Relaxed crystal structures

LiNiCo3O8 (R-3m), relaxed in r2SCAN:
{"group": "R-3m", "cell": {"a": 5.56, "c": 14.639}, "sites": [["Li", "3a", 0, 0, 0], ["Ni", "3b", 0, 0, 0.5], ["Co", "9d", 0.5, 0, 0.5], ["O", "6c", 0, 0, 0.229], ["O", "18h", 0.1663, 0.8337, 0.1009]]}

Ni2Co3O8 (R-3m), relaxed in r2SCAN:
{"group": "R-3m", "cell": {"a": 5.616, "c": 14.009}, "sites": [["Ni", "3a", 0, 0, 0], ["Ni", "3b", 0, 0, 0.5], ["Co", "9d", 0.5, 0, 0.5], ["O", "6c", 0, 0, 0.2313], ["O", "18h", 0.1576, 0.8424, 0.0951]]}

MgNiCo3O8 (R-3m), relaxed in r2SCAN:
{"group": "R-3m", "cell": {"a": 5.586, "c": 14.55}, "sites": [["Mg", "3a", 0, 0, 0], ["Ni", "3b", 0, 0, 0.5], ["Co", "9d", 0.5, 0, 0.5], ["O", "6c", 0, 0, 0.2292], ["O", "18h", 0.1621, 0.8379, 0.0986]]}

Ba2NiCoO6 (R-3m), relaxed in r2SCAN:
{"group": "R-3m", "cell": {"a": 5.632, "c": 27.501}, "sites": [["Ba", "6c", 0, 0, 0.1262], ["Ba", "6c", 0, 0, 0.2891], ["Ni", "3a", 0, 0, 0], ["Ni", "3b", 0, 0, 0.5], ["Co", "6c", 0, 0, 0.4093], ["O", "18h", 0.4784, 0.5216, 0.123], ["O", "18h", 0.4939, 0.5061, 0.2917]]}

Sr2NiCoO6 (C2/m), relaxed in r2SCAN:
{"group": "C2/m", "cell": {"a": 9.346, "b": 5.419, "c": 9.536, "beta": 108.67}, "sites": [["Sr", "4i", 0.1181, 0, 0.3846], ["Sr", "4i", 0.2992, 0, 0.8618], ["Ni", "2a", 0, 0, 0], ["Ni", "2d", 0, 0.5, 0.5], ["Co", "4i", 0.3906, 0, 0.2255], ["O", "4i", 0.1918, 0, 0.1554], ["O", "4i", 0.4078, 0, 0.6447], ["O", "8j", 0.0732, 0.2585, 0.8911], ["O", "8j", 0.1239, 0.2685, 0.6233]]}

Sr4NiGe3O12 (C2/m), no spin, relaxed in r2SCAN:
{"group": "C2/m", "cell": {"a": 9.391, "b": 5.423, "c": 9.51, "beta": 107.74}, "sites": [["Sr", "4i", 0.1282, 0, 0.3958], ["Sr", "4i", 0.2945, 0, 0.8571], ["Ge", "2a", 0, 0, 0], ["Ni", "2d", 0, 0.5, 0.5], ["Ge", "4i", 0.3966, 0, 0.2248], ["O", "4i", 0.186, 0, 0.1475], ["O", "4i", 0.4012, 0, 0.6429], ["O", "8j", 0.0723, 0.2509, 0.8967], ["O", "8j", 0.1222, 0.2702, 0.6254]]}

Ra2NiCoO6 (R-3m), relaxed in r2SCAN:
{"group": "R-3m", "cell": {"a": 5.755, "c": 27.766}, "sites": [["Ra", "6c", 0, 0, 0.1266], ["Ra", "6c", 0, 0, 0.2887], ["Ni", "3a", 0, 0, 0], ["Ni", "3b", 0, 0, 0.5], ["Co", "6c", 0, 0, 0.4094], ["O", "18h", 0.4747, 0.5253, 0.123], ["O", "18h", 0.4923, 0.5077, 0.2914]]}

NiCoO3 (R-3m), relaxed in r2SCAN:
{"group": "R-3m", "cell": {"a": 2.802, "c": 42.061}, "sites": [["Ni", "3a", 0, 0, 0], ["Ni", "3b", 0, 0, 0.5], ["Co", "6c", 0, 0, 0.3933], ["O", "6c", 0, 0, 0.3033], ["O", "6c", 0, 0, 0.081], ["O", "6c", 0, 0, 0.1888]]}

Ba2NiCoO6 (P-3m1), relaxed in r2SCAN:
{"group": "P-3m1", "cell": {"a": 5.648, "c": 4.796}, "sites": [["Ni", "1a", 0, 0, 0], ["Co", "1b", 0, 0, 0.5], ["Ba", "2d", "1/3", "2/3", 0.7542], ["O", "6i", 0.1467, 0.8533, 0.2495]]}

Ba2NiCoO6 (Pmma), relaxed in r2SCAN:
{"group": "Pmma", "cell": {"a": 4.739, "b": 5.649, "c": 9.801}, "sites": [["Ni", "2a", 0, 0, 0], ["Co", "2d", 0, 0.5, 0.5], ["Ba", "2e", 0.25, 0, 0.6668], ["Ba", "2f", 0.25, 0.5, 0.167], ["O", "2e", 0.25, 0, 0.1469], ["O", "4k", 0.25, 0.2205, 0.9266], ["O", "2f", 0.25, 0.5, 0.6484], ["O", "4k", 0.25, 0.279, 0.4263]]}
